Relaxed structures from a DFT study of an ordered monolayer of the sulfonic acid C12H26O3S (R-SO3H → RSO3* + ½ H2, R = dodecyl) on bare Co(0001)

They can include metastable forms, forms that only their symmetry keeps from distorting, and reference structures, such as a clean host or a free molecule. Many lattices were held, and may come from another functional. Learned potentials proposed many of the starting structures, and made any amorphous part.

A slab (12 C, 16 Co, 25 H, 3 O and 1 S atoms, net moment 26.9 μB), relaxed in rev-vdW-DF2 with the first 8 atoms held:
57
Lattice="2.4633 4.2666 0 -4.9267 0 0 0 0 42" pbc="T T F"
Co -2.463 1.422 1
Co 0 1.422 1
Co -1.232 3.555 1
Co 1.232 3.555 1
Co -3.695 0.711 3.001
Co -1.232 0.711 3.001
Co -2.463 2.844 3.001
Co 0 2.844 3.001
Co -2.466 1.437 5.032
Co -0.007 1.42 5.035
Co -1.217 3.549 5.037
Co 1.229 3.553 5.05
Co -3.688 0.713 6.942
Co -1.278 0.724 6.963
Co 0.022 2.801 7.003
Co -2.428 2.886 6.979
O -2.341 3.387 8.943
O 0.329 2.403 9.048
O -1.815 0.541 9.509
S 1.229 3.465 9.575
H -2.93 2.04 11.232
C 1.558 3.051 11.28
H -1.538 4.18 11.252
H 0.582 3.005 11.792
C -2.416 4.063 11.912
H -0.446 0.785 11.952
H -1.461 2.654 13.249
H -2.632 0.559 13.34
C -1.975 3.634 13.312
C -3.513 0.378 13.985
H -2.862 3.466 13.953
H -4.034 1.353 14.064
H -0.067 3.225 15.289
H -1.238 1.122 15.422
C -0.584 4.202 15.372
H -1.468 4.018 16.014
C -2.122 0.934 16.062
H -2.638 1.909 16.156
H 1.314 3.756 17.345
C -1.662 0.466 17.442
H 0.156 1.641 17.528
H -2.549 0.275 18.078
C -0.735 1.447 18.157
H -1.246 2.424 18.264
H -2.246 4.239 19.419
C -0.292 0.95 19.532
H -3.399 2.118 19.662
H -1.187 0.749 20.152
C 0.63 1.912 20.277
H 0.121 2.888 20.402
H -3.354 0.413 21.512
C -3.865 1.385 21.646
H -2.041 2.568 21.83
H 0.162 1.17 22.251
C -2.952 2.342 22.408
H 1.466 3.3 22.609
H -2.641 1.919 23.376

A slab (12 C, 16 Co, 25 H, 3 O and 1 S atoms, net moment 26.6 μB), relaxed in rev-vdW-DF2 with the first 8 atoms held:
57
Lattice="-4.9267 0 0 0 -4.2666 0 0 0 42" pbc="T T F"
Co -2.463 -2.844 1
Co 0 -2.844 1
Co -3.695 -0.711 1
Co -1.232 -0.711 1
Co -3.695 -3.555 3.001
Co -1.232 -3.555 3.001
Co -2.463 -1.422 3.001
Co 0 -1.422 3.001
Co -2.463 -2.857 5.023
Co -3.704 -0.701 5.029
Co -1.22 -0.7 5.03
Co -4.925 -2.838 5.065
Co -2.462 -1.423 6.901
Co -3.672 -3.559 7
Co -1.252 -3.557 7.004
Co -4.925 -1.405 6.99
O -4.917 -1.434 9.045
O -3.68 -3.52 9.092
O -1.244 -3.512 9.109
S -4.921 -2.837 9.491
H -3.26 -1.361 11.22
C -4.915 -2.752 11.272
H -0.829 -2.085 11.515
H -0.225 -3.766 11.638
H -2.826 -3.009 11.708
C -3.594 -2.225 11.827
C -3.732 -1.815 13.296
H -1.981 -0.545 13.321
H -4.478 -1.001 13.377
H -4.145 -2.661 13.882
H -1.693 -2.189 13.916
C -2.423 -1.357 13.935
H -0.805 -3.915 15.434
C -2.595 -0.864 15.373
H -3.305 -0.015 15.386
H -3.07 -1.663 15.977
C -1.29 -0.439 16.044
H -0.585 -1.292 16.051
C -1.486 -4.193 17.471
H -2.185 -3.335 17.459
H -4.615 -2.991 17.564
H -1.984 -0.712 18.073
C -0.189 -3.777 18.164
H -4.417 -0.369 18.182
C -0.408 -3.266 19.588
H -1.104 -2.406 19.565
H -3.54 -2.062 19.723
H -0.92 -4.051 20.179
H -3.351 -3.712 20.329
C -4.051 -2.855 20.307
C -4.294 -2.357 21.732
H -0.073 -1.507 21.703
H -2.502 -1.126 21.913
H -4.801 -3.152 22.31
H -2.311 -2.778 22.54
C -3.017 -1.937 22.456
H -3.231 -1.575 23.474

A slab (12 C, 16 Co, 25 H, 3 O and 1 S atoms, net moment 26.7 μB), relaxed in rev-vdW-DF2 with the first 8 atoms held:
57
Lattice="-4.9267 0 0 0 -4.2666 0 0 0 42" pbc="T T F"
Co -2.463 -2.844 1
Co 0 -2.844 1
Co -3.695 -0.711 1
Co -1.232 -0.711 1
Co -3.695 -3.555 3.001
Co -1.232 -3.555 3.001
Co -2.463 -1.422 3.001
Co 0 -1.422 3.001
Co -2.446 -2.85 5.015
Co -3.701 -0.717 5.024
Co -1.209 -0.698 5.047
Co -0.011 -2.831 5.052
Co -3.691 -3.556 6.914
Co -2.455 -1.424 6.915
Co -1.253 -3.557 7.021
Co -4.896 -1.42 7.036
O -1.427 -3.435 8.99
O -4.657 -1.655 9.015
S -0.701 -2.445 9.863
H -3.786 -3.797 10.409
O -1.619 -1.628 10.63
C -4.621 -3.385 11.001
H -0.351 -4.211 11.314
H -3.578 -1.677 11.813
C -4.146 -2.543 12.181
H -2.437 -3.827 12.516
H -0.095 -2.167 12.74
C -3.25 -3.366 13.11
H -3.831 -4.205 13.538
H -2.051 -1.712 13.8
C -2.642 -2.537 14.239
H -0.961 -3.851 14.59
H -3.451 -2.055 14.823
C -1.758 -3.353 15.179
H -2.354 -4.169 15.629
H -0.518 -1.71 15.84
C -1.117 -2.523 16.29
H -4.371 -3.848 16.642
H -1.912 -2.022 16.878
C -0.235 -3.341 17.231
H -0.837 -4.15 17.685
H -3.902 -1.708 17.883
C -4.512 -2.512 18.337
H -2.857 -3.856 18.701
H -0.375 -1.999 18.919
C -3.643 -3.336 19.285
H -4.257 -4.135 19.74
H -2.354 -1.727 19.939
C -2.986 -2.512 20.392
H -1.369 -3.887 20.778
H -3.77 -1.978 20.962
C -2.148 -3.353 21.354
H -2.787 -4.138 21.796
H -0.84 -1.754 22.068
C -1.492 -2.546 22.474
H -0.876 -3.188 23.123
H -2.25 -2.056 23.108

A slab (12 C, 20 Co, 25 H, 3 O and 1 S atoms, net moment 32.9 μB), relaxed in rev-vdW-DF2 with the first 10 atoms held:
61
Lattice="-6.1583 -2.1333 0 0 -4.2666 0 0 0 42" pbc="T T F"
Co -3.695 -4.978 1
Co -4.927 -2.844 1
Co -2.463 -2.844 1
Co 0 -2.844 1
Co -1.232 -0.711 1
Co -4.927 -5.689 3.001
Co -3.695 -3.555 3.001
Co -1.232 -3.555 3.001
Co -2.463 -1.422 3.001
Co 0 -1.422 3.001
Co -6.145 -4.971 5.043
Co -3.706 -4.974 5.031
Co -2.473 -2.859 5.014
Co -1.214 -0.725 5.022
Co -4.927 -2.847 5.08
Co -1.235 -3.564 6.916
Co -2.457 -1.435 6.909
Co -4.928 -5.679 6.995
Co -3.65 -3.57 7
Co -0.046 -1.432 7.037
O -4.883 -5.713 9.031
O -3.628 -3.525 9.056
O -6.151 -3.508 9.251
S -4.864 -2.836 9.523
H -3.128 -1.179 11.006
H -2.477 -2.802 11.206
C -4.631 -2.708 11.29
C -3.252 -2.112 11.584
H -4.751 -3.726 11.698
H -5.46 -2.081 11.658
H -1.513 -4.602 12.758
H -0.878 -1.974 12.953
C -3.031 -1.842 13.072
C -1.64 -1.269 13.342
H -3.799 -5.404 13.45
H -3.164 -2.776 13.652
H -5.998 -5.895 14.509
H -5.375 -3.273 14.701
C -1.371 -0.992 14.819
C -6.135 -2.565 15.086
H -2.131 -4.551 15.206
H -1.508 -1.926 15.399
H -4.329 -5.069 16.272
H -3.715 -2.449 16.476
C -5.871 -2.293 16.566
C -4.478 -1.737 16.849
H -0.475 -3.718 16.948
H -6.017 -3.229 17.141
H -2.679 -4.249 18.058
C -4.234 -5.729 18.332
H -2.077 -1.63 18.276
C -2.843 -5.18 18.636
H -4.997 -5.015 18.702
H -4.392 -2.395 18.907
H -1.034 -3.418 19.861
C -2.613 -4.899 20.122
H -0.439 -0.807 20.109
C -1.217 -4.354 20.415
H -3.378 -4.181 20.476
H -2.78 -1.561 20.697
H -1.075 -4.143 21.486

A slab (12 C, 20 Co, 25 H, 3 O and 1 S atoms, net moment 33 μB), relaxed in rev-vdW-DF2 with the first 10 atoms held:
61
Lattice="-6.1583 -2.1333 0 0 -4.2666 0 0 0 42" pbc="T T F"
Co -3.695 -4.978 1
Co -4.927 -2.844 1
Co -2.463 -2.844 1
Co 0 -2.844 1
Co -1.232 -0.711 1
Co -4.927 -5.689 3.001
Co -3.695 -3.555 3.001
Co -1.232 -3.555 3.001
Co -2.463 -1.422 3.001
Co 0 -1.422 3.001
Co -6.148 -4.989 5.036
Co -2.477 -2.859 5.033
Co -1.235 -0.719 5.011
Co -3.716 -4.97 5.053
Co -4.91 -2.837 5.063
Co -1.238 -3.563 6.937
Co -2.449 -1.43 6.926
Co -0.022 -1.428 6.933
Co -4.952 -5.687 7.039
Co -3.676 -3.561 7.04
O -5.193 -5.866 9.012
O -3.496 -3.377 9.011
S -4.43 -2.562 9.881
H -2.742 -0.984 10.24
O -5.301 -3.359 10.716
C -3.331 -1.618 10.922
H -1.802 -3.126 11.131
H -3.998 -5.234 11.512
C -2.443 -2.509 11.786
H -1.015 -0.923 12.094
H -3.066 -3.194 12.387
H -6.123 -5.253 12.736
C -1.553 -1.666 12.703
H -2.182 -1.101 13.418
C -0.531 -2.507 13.464
H -5.175 -3.113 13.596
H -1.051 -3.224 14.128
C -5.709 -3.8 14.28
H -4.158 -5.304 14.365
H -0.11 -1.019 14.982
C -4.696 -4.634 15.063
H -3.132 -3.142 15.141
H -5.233 -5.305 15.76
C -3.686 -3.794 15.843
H -2.156 -1.051 15.978
H -4.229 -3.108 16.521
C -2.694 -4.626 16.655
H -1.121 -3.144 16.72
H -3.249 -5.271 17.361
C -1.682 -3.783 17.429
H -0.153 -1.039 17.586
H -2.22 -3.086 18.097
H -5.315 -5.232 18.314
C -0.696 -0.343 18.254
C -5.848 -5.889 19.025
H -1.257 -0.982 18.963
H -4.256 -3.111 19.17
H -0.237 -3.079 19.705
C -4.829 -2.434 19.825
H -4.11 -1.778 20.341
H -5.324 -3.057 20.589

A slab (12 C, 20 Co, 25 H, 3 O and 1 S atoms, net moment 32.9 μB), relaxed in rev-vdW-DF2 with the first 10 atoms held:
61
Lattice="-6.1583 -2.1333 0 0 -4.2666 0 0 0 42" pbc="T T F"
Co -3.695 -4.978 1
Co -4.927 -2.844 1
Co -2.463 -2.844 1
Co 0 -2.844 1
Co -1.232 -0.711 1
Co -4.927 -5.689 3.001
Co -3.695 -3.555 3.001
Co -1.232 -3.555 3.001
Co -2.463 -1.422 3.001
Co 0 -1.422 3.001
Co -3.677 -4.989 5.015
Co -4.938 -2.855 5.02
Co -2.445 -2.837 5.038
Co -0.008 -2.836 5.046
Co -1.226 -0.712 5.073
Co -4.921 -5.691 6.916
Co -3.698 -3.561 6.91
Co -6.111 -3.554 7.033
Co -1.227 -3.566 6.993
Co -2.506 -1.421 7.003
O -1.26 -3.541 9.024
O -2.518 -1.465 9.071
O -6.15 -3.614 9.224
S -1.276 -2.152 9.518
H -2.975 -3.811 11.049
C -1.46 -2.286 11.289
H -3.615 -2.188 11.28
C -2.829 -2.881 11.628
H -0.621 -2.917 11.63
H -1.325 -1.271 11.698
H -4.54 -4.647 12.861
C -2.995 -3.157 13.122
H -5.151 -3.007 13.107
H -2.216 -3.867 13.465
C -4.377 -3.722 13.45
H -2.831 -2.226 13.7
H -6.14 -5.493 14.667
C -4.578 -4.019 14.935
H -0.577 -1.714 14.924
H -3.808 -4.739 15.274
C -5.965 -4.572 15.258
H -4.406 -3.095 15.522
H -1.59 -4.195 16.478
C -0.007 -2.742 16.742
H -2.161 -2.544 16.751
H -5.401 -5.607 17.072
C -1.397 -3.28 17.073
H -5.977 -3.957 17.332
H -3.182 -5.031 18.309
C -1.585 -3.59 18.557
H -3.739 -3.378 18.592
H -0.824 -4.33 18.874
C -2.976 -4.119 18.904
H -1.382 -2.677 19.15
H -4.771 -5.876 20.155
C -3.152 -4.433 20.39
H -5.321 -4.217 20.478
C -4.545 -4.96 20.727
H -2.388 -0.906 20.695
H -2.944 -3.522 20.981
H -4.644 -5.2 21.797

A slab (12 C, 24 Co, 25 H, 3 O and 1 S atoms, net moment 39.8 μB), relaxed in rev-vdW-DF2 with the first 12 atoms held:
65
Lattice="-1.2317 6.3999 0 -4.9267 0 0 0 0 42" pbc="T T F"
Co -4.927 1.422 1
Co -2.463 1.422 1
Co -3.695 3.555 1
Co -1.232 3.555 1
Co -4.927 5.689 1
Co -2.463 5.689 1
Co -3.695 0.711 3.001
Co -1.232 0.711 3.001
Co -4.927 2.844 3.001
Co -2.463 2.844 3.001
Co -3.695 4.978 3.001
Co -1.232 4.978 3.001
Co -2.461 1.402 5.047
Co -3.704 3.543 5.024
Co -1.219 3.544 5.027
Co -4.926 5.701 5.029
Co -2.46 5.696 5.024
Co -4.925 1.421 5.09
Co -2.462 2.852 6.922
Co -3.685 4.962 6.923
Co -1.239 4.97 6.924
Co -3.676 0.684 7.027
Co -1.244 0.686 7.023
Co -4.926 2.882 7.036
O -3.697 0.685 9.138
O -1.208 0.674 9.113
O -4.924 2.837 9.144
S -4.923 1.402 9.545
C -4.977 1.444 11.325
H -4.329 5.607 11.314
H -1.885 5.769 11.409
H -0.981 1.997 11.535
H -4.125 2.072 11.631
C -0.042 0.073 12
C -4.814 5.884 12.268
H -2.945 0.26 12.736
H -3.026 3.741 12.693
H -5.549 3.908 12.728
H -0.562 0.191 12.968
C -4.913 4.677 13.202
C -3.577 4.056 13.602
H -1.841 1.93 14.082
H -4.366 2.094 14.083
H -2.944 4.825 14.083
H -5.45 4.979 14.123
C -3.731 2.869 14.554
C -2.406 2.243 14.982
H -3.184 0.27 15.41
H -0.669 0.121 15.479
H -1.781 3.011 15.476
H -4.286 3.196 15.455
C -2.575 1.044 15.915
C -1.252 0.43 16.369
H -3.159 1.352 16.804
H -5.686 4.704 16.83
H -3.271 4.86 16.805
H -0.643 1.205 16.873
C -2.651 5.63 17.303
C -1.324 5.007 17.732
H -2.101 3.018 18.185
H -5.631 5.776 18.229
H -3.217 5.941 18.202
C -1.492 3.806 18.661
H -5.446 3.362 18.931
H -1.998 4.096 19.596

A slab (12 C, 24 Co, 25 H, 3 O and 1 S atoms, net moment 39.9 μB), relaxed in rev-vdW-DF2 with the first 12 atoms held:
65
Lattice="-1.2317 6.3999 0 -4.9267 0 0 0 0 42" pbc="T T F"
Co -4.927 1.422 1
Co -2.463 1.422 1
Co -3.695 3.555 1
Co -1.232 3.555 1
Co -4.927 5.689 1
Co -2.463 5.689 1
Co -3.695 0.711 3.001
Co -1.232 0.711 3.001
Co -4.927 2.844 3.001
Co -2.463 2.844 3.001
Co -3.695 4.978 3.001
Co -1.232 4.978 3.001
Co -4.929 1.415 5.016
Co -2.469 1.44 5.04
Co -1.247 3.546 5.034
Co -4.914 5.676 5.038
Co -2.482 5.682 5.042
Co -3.681 3.564 5.073
Co -3.711 0.719 6.943
Co -1.224 0.707 6.944
Co -4.931 2.831 6.931
Co -1.234 4.985 6.936
Co -2.457 2.83 7.065
Co -3.717 4.999 7.075
O -2.3 2.965 9.043
O -3.752 4.964 9.075
H -5.097 2.819 9.866
S -3.057 3.933 9.932
H -3.387 1.048 10.505
C -4.368 2.969 10.679
O -2.208 4.527 10.939
C -3.925 1.633 11.274
H -4.831 3.648 11.415
H -4.854 1.066 11.482
H -3.482 6.15 12.26
H -2.155 2.277 12.36
C -3.088 1.715 12.552
C -2.742 0.318 13.071
H -3.636 2.291 13.324
H -4.909 6.17 13.306
H -2.081 4.854 13.792
H -0.939 0.946 14.094
C -1.826 0.312 14.296
C -2.59 5.303 14.667
H -3.473 4.662 14.863
H -2.339 0.779 15.16
H -5.541 3.452 15.306
H -5.72 5.933 15.698
C -1.656 5.261 15.876
C -1.145 3.855 16.192
H -2.005 3.178 16.359
H -4.072 2.016 16.818
H -2.177 5.671 16.764
H -4.291 4.494 17.242
C -5.142 3.804 17.405
C -4.61 2.403 17.707
H -0.532 1.712 17.869
H -2.632 0.529 18.338
H -5.677 4.193 18.293
H -2.829 3.039 18.755
C -3.68 2.353 18.921
C -3.161 0.944 19.212
H -3.991 0.257 19.449
H -4.217 2.743 19.805
H -2.462 0.934 20.064

A slab (12 C, 24 Co, 25 H, 3 O and 1 S atoms, net moment 39.5 μB), relaxed in rev-vdW-DF2 with the first 12 atoms held:
65
Lattice="-7.39 0 0 0 -4.2666 0 0 0 42" pbc="T T F"
Co -4.927 -2.844 1
Co -2.463 -2.844 1
Co 0 -2.844 1
Co -6.158 -0.711 1
Co -3.695 -0.711 1
Co -1.232 -0.711 1
Co -6.158 -3.555 3.001
Co -3.695 -3.555 3.001
Co -1.232 -3.555 3.001
Co -4.927 -1.422 3.001
Co -2.463 -1.422 3.001
Co 0 -1.422 3.001
Co -7.38 -2.856 5.047
Co -2.467 -2.854 5.025
Co -3.711 -0.726 5.036
Co -1.234 -0.719 5.024
Co -4.95 -2.84 5.058
Co -6.148 -0.703 5.067
Co -3.668 -3.566 6.938
Co -1.25 -3.56 6.961
Co -4.904 -1.423 7.029
Co -2.443 -1.429 6.953
Co -0.023 -1.423 6.951
Co -6.183 -3.547 7.061
O -4.603 -1.164 8.964
O -6.302 -3.662 9.06
S -5.464 -0.323 9.892
H -3.758 -3.009 10.01
C -4.258 -3.62 10.779
O -6.241 -1.103 10.826
H -2.811 -0.958 10.875
H -1.622 -3.091 11.345
H -4.845 -2.949 11.426
C -3.266 -0.215 11.553
C -2.154 -3.621 12.159
H -0.736 -0.97 12.31
H -3.794 -0.771 12.348
H -6.909 -3.057 12.664
H -2.596 -2.84 12.805
C -1.145 -0.177 12.957
C -7.381 -3.604 13.502
H -5.915 -0.919 13.529
H -1.662 -0.683 13.796
H -4.704 -3.014 14
H -0.386 -2.829 14.185
C -6.323 -0.167 14.229
C -5.185 -3.598 14.811
H -3.693 -0.899 14.838
H -6.804 -0.741 15.045
H -2.516 -2.991 15.338
H -5.601 -2.847 15.509
C -4.123 -0.157 15.536
C -3.001 -3.581 16.14
H -1.521 -0.892 16.189
H -4.607 -0.746 16.338
H -0.34 -2.975 16.613
H -3.439 -2.84 16.837
C -1.939 -0.132 16.875
C -0.803 -3.547 17.44
H -6.665 -0.841 17.501
H -2.419 -0.698 17.697
H -1.223 -2.793 18.129
C -7.115 -0.085 18.165
H -6.303 -3.699 18.527
H -0.141 -0.617 19.036
